Relaxed crystal structures

Be6AsP3 (P42/nmc), relaxed in r2SCAN+rVV10:
{"group": "P4_2/nmc", "origin": 1, "cell": {"a": 7.244, "c": 10.312}, "sites": [["Be", "8g", 0, 0.2481, 0.1155], ["Be", "8g", 0, 0.2602, 0.3798], ["Be", "8g", 0, 0.2504, 0.6302], ["As", "4c", 0, 0, 0.245], ["P", "4d", 0, 0.5, 0.2438], ["P", "8f", 0.2519, 0.2519, 0]]}

LaBe3As3 (P63/mmc), relaxed in r2SCAN+rVV10:
{"group": "P6_3/mmc", "cell": {"a": 3.903, "c": 19.873}, "sites": [["La", "2a", 0, 0, 0], ["Be", "4f", "1/3", "2/3", 0.135], ["Be", "2d", "1/3", "2/3", 0.75], ["As", "4f", "1/3", "2/3", 0.5996], ["As", "2c", "1/3", "2/3", 0.25]]}

Be3As2 (I41/acd), relaxed in r2SCAN+rVV10:
{"group": "I4_1/acd", "origin": 2, "cell": {"a": 10.575, "c": 21.088}, "sites": [["Be", "32g", 0.1282, 0.3694, 0.0594], ["Be", "32g", 0.1234, 0.6296, 0.0653], ["Be", "32g", 0.1227, 0.1198, 0.0629], ["As", "16d", 0, 0.25, -0.0021], ["As", "16e", 0.2454, 0, 0.25], ["As", "32g", 0.2494, 0.253, 0.1248]]}
